Relaxed structures from a DFT study of the reaction SiMe3(NMe2) → SiMe3* + NMe2* (dissociative adsorption) on bare Ag(111)

They can include metastable forms and reference structures, such as a clean host or a free molecule. Learned potentials proposed many of the starting structures, and made any amorphous part.

A slab (Ag64C5H15NSi), relaxed in r2SCAN+rVV10 with the first 32 atoms held:
86
Lattice="11.5303 0 0 -5.7651 9.9855 0 0 0 25" pbc="T T F"
Ag 0 1.664 6
Ag 2.883 1.664 6
Ag 5.765 1.664 6
Ag 8.648 1.664 6
Ag -1.441 4.161 6
Ag 1.441 4.161 6
Ag 4.324 4.161 6
Ag 7.206 4.161 6
Ag -2.883 6.657 6
Ag 0 6.657 6
Ag 2.883 6.657 6
Ag 5.765 6.657 6
Ag -4.324 9.153 6
Ag -1.441 9.153 6
Ag 1.441 9.153 6
Ag 4.324 9.153 6
Ag 1.441 0.832 8.354
Ag 4.324 0.832 8.354
Ag 7.206 0.832 8.354
Ag 10.089 0.832 8.354
Ag 0 3.329 8.354
Ag 2.883 3.329 8.354
Ag 5.765 3.329 8.354
Ag 8.648 3.329 8.354
Ag -1.441 5.825 8.354
Ag 1.441 5.825 8.354
Ag 4.324 5.825 8.354
Ag 7.206 5.825 8.354
Ag -2.883 8.321 8.354
Ag 0 8.321 8.354
Ag 2.883 8.321 8.354
Ag 5.765 8.321 8.354
Ag 2.874 0.004 10.693
Ag 5.754 0.004 10.688
Ag 8.64 0.007 10.688
Ag 11.524 0.003 10.688
Ag 1.437 2.499 10.685
Ag 4.313 2.499 10.686
Ag 7.196 2.503 10.693
Ag 10.082 2.502 10.693
Ag -0.011 4.997 10.687
Ag 2.875 5.016 10.722
Ag 5.76 4.998 10.688
Ag 8.639 4.999 10.695
Ag -1.45 7.497 10.691
Ag 1.448 7.484 10.722
Ag 4.3 7.483 10.723
Ag 7.199 7.496 10.689
Ag -0.008 1.669 13.037
Ag 2.874 1.668 13.041
Ag 5.756 1.668 13.045
Ag 8.635 1.678 13.033
Ag -1.454 4.165 13.044
Ag 1.422 4.153 13.008
Ag 4.326 4.151 13.01
Ag 7.201 4.165 13.044
Ag -2.892 6.663 13.05
Ag -0.025 6.66 13.024
Ag 5.773 6.664 13.024
Ag -4.33 9.16 13.044
Ag -1.456 9.162 13.042
Ag 1.423 9.171 13.015
Ag 4.323 9.166 13.014
Ag 2.87 6.675 13.2
H 3.369 9.63 15.358
H 2.155 4.41 15.492
H 4.455 4.955 15.48
H 0.517 8.266 15.508
H 0.921 5.624 15.855
N 2.914 6.333 15.902
H 5.017 6.551 15.98
C 1.92 5.277 16.124
C 4.252 5.793 16.16
H 4.741 8.87 16.174
C 3.702 9.186 16.304
C 0.784 8.272 16.571
Si 2.568 7.807 16.835
H 0.607 9.286 16.941
H 0.093 7.604 17.091
H 3.694 9.984 17.053
H 1.908 4.925 17.167
H 4.357 5.416 17.188
C 2.863 7.468 18.656
H 3.92 7.304 18.874
H 2.305 6.6 19.015
H 2.539 8.329 19.247

A slab (Ag64C5H15NSi), relaxed in r2SCAN+rVV10 with the first 32 atoms held:
86
Lattice="11.5303 0 0 -5.7651 9.9855 0 0 0 25" pbc="T T F"
Ag 0 1.664 6
Ag 2.883 1.664 6
Ag 5.765 1.664 6
Ag 8.648 1.664 6
Ag -1.441 4.161 6
Ag 1.441 4.161 6
Ag 4.324 4.161 6
Ag 7.206 4.161 6
Ag -2.883 6.657 6
Ag 0 6.657 6
Ag 2.883 6.657 6
Ag 5.765 6.657 6
Ag -4.324 9.153 6
Ag -1.441 9.153 6
Ag 1.441 9.153 6
Ag 4.324 9.153 6
Ag 1.441 0.832 8.354
Ag 4.324 0.832 8.354
Ag 7.206 0.832 8.354
Ag 10.089 0.832 8.354
Ag 0 3.329 8.354
Ag 2.883 3.329 8.354
Ag 5.765 3.329 8.354
Ag 8.648 3.329 8.354
Ag -1.441 5.825 8.354
Ag 1.441 5.825 8.354
Ag 4.324 5.825 8.354
Ag 7.206 5.825 8.354
Ag -2.883 8.321 8.354
Ag 0 8.321 8.354
Ag 2.883 8.321 8.354
Ag 5.765 8.321 8.354
Ag 2.872 0.007 10.688
Ag 11.523 0.007 10.688
Ag 1.432 2.502 10.694
Ag 4.31 2.499 10.685
Ag 7.199 2.502 10.688
Ag 10.083 2.499 10.691
Ag -0.008 4.996 10.692
Ag 2.87 4.997 10.689
Ag 5.756 4.995 10.694
Ag 8.64 4.996 10.696
Ag -1.451 7.491 10.689
Ag 1.431 7.513 10.724
Ag 4.318 7.493 10.688
Ag 7.201 7.494 10.694
Ag 0.006 9.98 10.723
Ag 2.858 9.982 10.723
Ag -0.004 1.668 13.043
Ag 2.867 1.667 13.044
Ag 5.745 1.684 13.009
Ag 8.644 1.682 13.025
Ag 1.428 4.164 13.044
Ag 4.31 4.165 13.038
Ag 7.196 4.168 13.044
Ag -2.893 6.658 13.045
Ag -0.014 6.651 13.029
Ag 2.88 6.657 13.016
Ag 5.763 6.659 13.036
Ag -4.337 9.156 13.05
Ag -1.473 9.157 13.014
Ag 4.33 9.159 13.019
Ag -1.452 4.163 13.05
Ag 1.439 9.159 13.2
H 3.553 7.087 15.389
H 9.805 0.26 15.499
H 5.762 1.11 15.486
H -0.89 8.909 15.5
H 7.461 1.42 15.866
N 1.124 9.37 15.922
H 0.086 7.528 16.003
C 6.599 0.805 16.13
H 2.135 6.418 16.206
C -0.089 8.591 16.181
C 2.994 7.081 16.333
C 9.701 0.012 16.563
Si 2.531 8.809 16.853
H 4.88 9.549 16.883
H 9.575 0.949 17.108
H 3.648 6.632 17.086
H 6.306 1.027 17.168
H -0.46 8.725 17.209
C 2.096 8.781 18.676
H 1.347 8.02 18.906
H 1.715 9.743 19.026
H 2.987 8.55 19.265

A slab (Ag64C5H15NSi), relaxed in r2SCAN+rVV10 with the first 32 atoms held:
86
Lattice="11.5303 0 0 -5.7651 9.9855 0 0 0 25" pbc="T T F"
Ag 0 1.664 6
Ag 2.883 1.664 6
Ag 5.765 1.664 6
Ag 8.648 1.664 6
Ag -1.441 4.161 6
Ag 1.441 4.161 6
Ag 4.324 4.161 6
Ag 7.206 4.161 6
Ag -2.883 6.657 6
Ag 0 6.657 6
Ag 2.883 6.657 6
Ag 5.765 6.657 6
Ag -4.324 9.153 6
Ag -1.441 9.153 6
Ag 1.441 9.153 6
Ag 4.324 9.153 6
Ag 1.441 0.832 8.354
Ag 4.324 0.832 8.354
Ag 7.206 0.832 8.354
Ag 10.089 0.832 8.354
Ag 0 3.329 8.354
Ag 2.883 3.329 8.354
Ag 5.765 3.329 8.354
Ag 8.648 3.329 8.354
Ag -1.441 5.825 8.354
Ag 1.441 5.825 8.354
Ag 4.324 5.825 8.354
Ag 7.206 5.825 8.354
Ag -2.883 8.321 8.354
Ag 0 8.321 8.354
Ag 2.883 8.321 8.354
Ag 5.765 8.321 8.354
Ag 2.873 0.004 10.692
Ag 5.752 0.005 10.686
Ag 8.64 0.007 10.686
Ag 11.524 0.003 10.688
Ag 1.437 2.5 10.684
Ag 4.313 2.5 10.685
Ag 7.195 2.503 10.691
Ag 10.082 2.502 10.692
Ag -0.011 4.998 10.686
Ag 2.874 5.018 10.722
Ag 5.76 4.998 10.687
Ag 8.638 5 10.694
Ag -1.451 7.497 10.688
Ag 1.447 7.485 10.723
Ag 4.299 7.483 10.723
Ag 7.198 7.496 10.689
Ag -0.007 1.67 13.035
Ag 2.878 1.666 13.04
Ag 5.755 1.671 13.045
Ag 8.636 1.68 13.031
Ag -1.455 4.167 13.042
Ag 1.422 4.154 13.007
Ag 4.323 4.153 13.011
Ag 7.2 4.166 13.044
Ag -2.894 6.664 13.047
Ag -0.03 6.661 13.023
Ag 5.769 6.664 13.024
Ag -4.331 9.159 13.044
Ag -1.458 9.162 13.04
Ag 1.418 9.178 13.013
Ag 4.321 9.168 13.012
Ag 2.865 6.678 13.203
H 3.4 9.627 15.366
H 2.164 4.412 15.501
H 4.461 4.959 15.49
H 0.537 8.304 15.484
H 0.929 5.62 15.872
N 2.918 6.336 15.909
H 5.021 6.56 15.978
C 1.93 5.277 16.136
C 4.258 5.801 16.166
H 4.757 8.862 16.2
C 3.719 9.183 16.315
C 0.79 8.291 16.551
Si 2.568 7.812 16.836
H 0.615 9.301 16.933
H 0.087 7.62 17.05
H 3.703 9.983 17.061
H 1.925 4.923 17.178
H 4.369 5.431 17.196
C 2.835 7.473 18.66
H 3.887 7.298 18.895
H 2.264 6.611 19.011
H 2.511 8.337 19.246

A slab (Ag64C5H15NSi), relaxed in r2SCAN+rVV10 with the first 32 atoms held:
86
Lattice="11.5303 0 0 -5.7651 9.9855 0 0 0 25" pbc="T T F"
Ag 0 1.664 6
Ag 2.883 1.664 6
Ag 5.765 1.664 6
Ag 8.648 1.664 6
Ag -1.441 4.161 6
Ag 1.441 4.161 6
Ag 4.324 4.161 6
Ag 7.206 4.161 6
Ag -2.883 6.657 6
Ag 0 6.657 6
Ag 2.883 6.657 6
Ag 5.765 6.657 6
Ag -4.324 9.153 6
Ag -1.441 9.153 6
Ag 1.441 9.153 6
Ag 4.324 9.153 6
Ag 1.441 0.832 8.354
Ag 4.324 0.832 8.354
Ag 7.206 0.832 8.354
Ag 10.089 0.832 8.354
Ag 0 3.328 8.354
Ag 2.883 3.328 8.354
Ag 5.765 3.328 8.354
Ag 8.648 3.328 8.354
Ag -1.441 5.825 8.354
Ag 1.441 5.825 8.354
Ag 4.324 5.825 8.354
Ag 7.206 5.825 8.354
Ag -2.883 8.321 8.354
Ag 0 8.321 8.354
Ag 2.883 8.321 8.354
Ag 5.765 8.321 8.354
Ag 2.872 0.003 10.688
Ag 5.755 0.005 10.695
Ag 8.641 0.005 10.693
Ag 11.525 0.002 10.686
Ag 1.433 2.52 10.724
Ag 4.319 2.5 10.688
Ag 7.198 2.502 10.695
Ag 10.078 2.501 10.686
Ag 0.008 4.988 10.724
Ag 2.859 4.987 10.722
Ag 5.757 4.999 10.69
Ag 8.638 5.001 10.688
Ag -1.452 7.493 10.69
Ag 1.431 7.496 10.687
Ag 4.318 7.493 10.687
Ag 7.2 7.494 10.692
Ag -0.021 1.655 13.01
Ag 2.885 1.659 13.015
Ag 5.758 1.668 13.048
Ag 8.634 1.668 13.042
Ag -1.468 4.166 13.014
Ag 4.329 4.158 13.022
Ag 7.197 4.167 13.045
Ag -2.895 6.663 13.047
Ag -0.02 6.673 13.023
Ag 2.879 6.678 13.009
Ag 5.761 6.666 13.035
Ag -4.333 9.156 13.04
Ag -1.453 9.158 13.045
Ag 1.431 9.167 13.037
Ag 4.315 9.158 13.043
Ag 1.438 4.178 13.201
H 4.019 5.479 15.38
H 1.26 7.055 15.382
H 1.442 1.829 15.486
H -0.595 3.006 15.487
H 2.965 2.619 15.908
N 1.273 3.889 15.905
H -0.672 4.72 15.909
C 1.898 2.583 16.14
C -0.17 3.778 16.141
C 3.846 5.276 16.443
C 1.186 6.809 16.448
H 4.382 4.359 16.698
H 0.128 6.816 16.717
Si 2.029 5.197 16.844
H 4.309 6.094 17.003
H 1.671 7.621 16.996
H 1.77 2.237 17.177
H -0.405 3.495 17.178
C 1.831 4.846 18.675
H 2.313 3.912 18.971
H 0.782 4.795 18.974
H 2.296 5.648 19.254

A slab (Ag64C5H15NSi), relaxed in r2SCAN+rVV10 with the first 32 atoms held:
86
Lattice="11.5303 0 0 -5.7651 9.9855 0 0 0 25" pbc="T T F"
Ag 0 1.664 6
Ag 2.883 1.664 6
Ag 5.765 1.664 6
Ag 8.648 1.664 6
Ag -1.441 4.161 6
Ag 1.441 4.161 6
Ag 4.324 4.161 6
Ag 7.206 4.161 6
Ag -2.883 6.657 6
Ag 0 6.657 6
Ag 2.883 6.657 6
Ag 5.765 6.657 6
Ag -4.324 9.153 6
Ag -1.441 9.153 6
Ag 1.441 9.153 6
Ag 4.324 9.153 6
Ag 1.441 0.832 8.354
Ag 4.324 0.832 8.354
Ag 7.206 0.832 8.354
Ag 10.089 0.832 8.354
Ag 0 3.329 8.354
Ag 2.883 3.329 8.354
Ag 5.765 3.329 8.354
Ag 8.648 3.329 8.354
Ag -1.441 5.825 8.354
Ag 1.441 5.825 8.354
Ag 4.324 5.825 8.354
Ag 7.206 5.825 8.354
Ag -2.883 8.321 8.354
Ag 0 8.321 8.354
Ag 2.883 8.321 8.354
Ag 5.765 8.321 8.354
Ag 2.887 0.009 10.684
Ag 5.76 0.002 10.681
Ag 1.44 2.492 10.671
Ag 7.197 2.497 10.686
Ag 10.058 2.486 10.712
Ag -0.01 5.001 10.672
Ag 2.882 4.998 10.724
Ag 5.737 4.984 10.709
Ag 8.64 4.999 10.685
Ag -4.318 7.496 10.669
Ag -1.436 7.495 10.685
Ag 4.299 7.475 10.71
Ag 2.874 9.984 10.686
Ag 5.763 9.983 10.684
Ag 4.34 2.518 10.767
Ag 1.464 7.497 10.767
Ag -0.026 1.645 13.029
Ag 2.861 1.651 13.027
Ag 1.358 4.119 12.955
Ag -1.475 4.154 13.036
Ag 7.207 4.169 13.014
Ag -2.872 6.659 13.043
Ag -0.028 6.655 13.034
Ag 5.826 6.696 12.958
Ag -1.461 9.147 13.023
Ag -4.32 9.167 13.037
Ag 4.327 9.155 13.009
Ag 5.785 1.643 13.098
Ag 8.615 1.649 13.083
Ag 1.425 9.188 13.096
Ag 4.323 4.133 13.164
Ag 2.852 6.676 13.167
N 3.598 5.407 14.911
H 1.773 4.359 15.203
H 5.42 6.461 15.2
Si 7.077 0.777 15.399
C 2.587 4.819 15.779
C 4.613 5.987 15.776
H 4.622 1.085 15.902
H 9.512 1.242 15.893
H 5.443 2.649 15.871
H 8.58 2.743 15.899
H 0.482 8.432 15.907
H 2.248 8.459 15.861
C 5.55 1.6 16.162
C 8.551 1.684 16.165
C 1.362 9.027 16.159
H 3.014 4.034 16.423
H 5.08 5.228 16.423
H 2.131 5.576 16.437
H 4.189 6.762 16.436
H 1.39 9.149 17.25
H 5.667 1.562 17.253
H 8.445 1.613 17.255

A slab (Ag64C5H15NSi), relaxed in r2SCAN+rVV10 with the first 32 atoms held:
86
Lattice="11.5303 0 0 -5.7651 9.9855 0 0 0 25" pbc="T T F"
Ag 0 1.664 6
Ag 2.883 1.664 6
Ag 5.765 1.664 6
Ag 8.648 1.664 6
Ag -1.441 4.161 6
Ag 1.441 4.161 6
Ag 4.324 4.161 6
Ag 7.206 4.161 6
Ag -2.883 6.657 6
Ag 0 6.657 6
Ag 2.883 6.657 6
Ag 5.765 6.657 6
Ag -4.324 9.153 6
Ag -1.441 9.153 6
Ag 1.441 9.153 6
Ag 4.324 9.153 6
Ag 1.441 0.832 8.354
Ag 4.324 0.832 8.354
Ag 7.206 0.832 8.354
Ag 10.089 0.832 8.354
Ag 0 3.329 8.354
Ag 2.883 3.329 8.354
Ag 5.765 3.329 8.354
Ag 8.648 3.329 8.354
Ag -1.441 5.825 8.354
Ag 1.441 5.825 8.354
Ag 4.324 5.825 8.354
Ag 7.206 5.825 8.354
Ag -2.883 8.321 8.354
Ag 0 8.321 8.354
Ag 2.883 8.321 8.354
Ag 5.765 8.321 8.354
Ag 2.856 0.003 10.697
Ag 5.76 0.001 10.68
Ag 11.524 0.004 10.665
Ag -1.435 2.489 10.704
Ag 4.315 2.489 10.672
Ag 7.206 2.497 10.689
Ag -2.884 4.998 10.68
Ag 0.016 4.987 10.711
Ag 2.873 4.999 10.726
Ag 5.768 5.002 10.671
Ag -1.453 7.497 10.667
Ag 1.455 7.48 10.71
Ag 7.191 7.51 10.696
Ag 2.893 9.984 10.705
Ag 1.426 2.525 10.76
Ag 4.292 7.489 10.758
Ag 5.779 1.646 13.042
Ag 2.908 1.657 13.032
Ag 8.632 1.675 13.038
Ag 4.399 4.117 12.957
Ag -1.45 4.158 13.017
Ag 7.233 4.16 13.041
Ag 5.783 6.633 13.029
Ag -2.901 6.667 13.025
Ag -0.071 6.7 12.959
Ag -1.46 9.168 13.027
Ag 1.437 9.166 13.016
Ag -0.01 1.628 13.091
Ag -4.35 9.168 13.072
Ag 4.353 9.176 13.092
Ag 1.436 4.133 13.166
Ag 2.903 6.68 13.162
N 2.15 5.423 14.91
H 3.978 4.383 15.209
H 0.316 6.459 15.191
Si 11.375 0.049 15.396
C 3.165 4.851 15.781
C 1.13 6.002 15.771
H 0.847 2.323 15.863
H -0.918 2.401 15.902
H -4.483 8.021 15.882
H 3.911 8.215 15.855
H -3.5 9.489 15.88
H 3.149 9.808 15.907
C -0.055 1.781 16.158
C -4.475 9.079 16.154
C 4.058 9.256 16.157
H 2.744 4.075 16.44
H 0.674 5.243 16.425
H 3.622 5.615 16.429
H 1.546 6.791 16.418
H -0.036 1.659 17.249
H -4.575 9.147 17.245
H 4.182 9.277 17.247

A slab (Ag64C5H15NSi), relaxed in r2SCAN+rVV10 with the first 32 atoms held:
86
Lattice="11.5303 0 0 -5.7651 9.9855 0 0 0 25" pbc="T T F"
Ag 0 1.664 6
Ag 2.883 1.664 6
Ag 5.765 1.664 6
Ag 8.648 1.664 6
Ag -1.441 4.161 6
Ag 1.441 4.161 6
Ag 4.324 4.161 6
Ag 7.206 4.161 6
Ag -2.883 6.657 6
Ag 0 6.657 6
Ag 2.883 6.657 6
Ag 5.765 6.657 6
Ag -4.324 9.153 6
Ag -1.441 9.153 6
Ag 1.441 9.153 6
Ag 4.324 9.153 6
Ag 1.441 0.832 8.354
Ag 4.324 0.832 8.354
Ag 7.206 0.832 8.354
Ag 10.089 0.832 8.354
Ag 0 3.328 8.354
Ag 2.883 3.328 8.354
Ag 5.765 3.328 8.354
Ag 8.648 3.328 8.354
Ag -1.441 5.825 8.354
Ag 1.441 5.825 8.354
Ag 4.324 5.825 8.354
Ag 7.206 5.825 8.354
Ag -2.883 8.321 8.354
Ag 0 8.321 8.354
Ag 2.883 8.321 8.354
Ag 5.765 8.321 8.354
Ag 2.887 0.009 10.681
Ag 5.771 0 10.696
Ag 1.438 2.493 10.673
Ag 4.321 2.531 10.738
Ag 7.204 2.49 10.7
Ag 10.058 2.485 10.715
Ag -0.015 5.002 10.675
Ag 2.88 5.001 10.725
Ag 5.739 4.986 10.709
Ag 8.639 4.998 10.686
Ag -4.316 7.494 10.669
Ag -1.439 7.498 10.686
Ag 4.297 7.481 10.718
Ag 2.876 9.984 10.669
Ag 5.754 9.982 10.691
Ag 1.464 7.493 10.765
Ag -0.01 1.655 13.026
Ag 2.863 1.654 13.033
Ag 5.735 1.671 13.046
Ag -1.482 4.144 13.043
Ag 1.354 4.126 12.958
Ag 7.208 4.16 13.017
Ag -2.871 6.66 13.04
Ag -0.029 6.66 13.033
Ag 5.826 6.698 12.961
Ag -4.316 9.166 13.028
Ag -1.444 9.156 13.032
Ag 4.318 9.156 13.025
Ag 8.621 1.622 13.107
Ag 1.452 9.196 13.096
Ag 4.322 4.144 13.168
Ag 2.851 6.66 13.167
N 3.591 5.412 14.923
H 1.785 4.332 15.213
H 5.394 6.498 15.208
Si 8.169 0.361 15.425
C 2.602 4.787 15.789
C 4.609 5.991 15.787
H 2.042 7.879 15.802
H 4.723 9.446 15.814
H 10.487 1.223 15.89
H 6.221 1.866 15.902
H 0.502 8.741 15.894
H 7.729 2.783 15.952
C 1.565 8.803 16.138
C 9.914 0.33 16.151
C 7.27 1.826 16.211
H 3.048 3.991 16.405
H 5.104 5.224 16.403
H 2.144 5.517 16.476
H 4.18 6.738 16.475
H 9.836 0.276 17.244
H 1.66 8.86 17.23
H 7.3 1.713 17.302
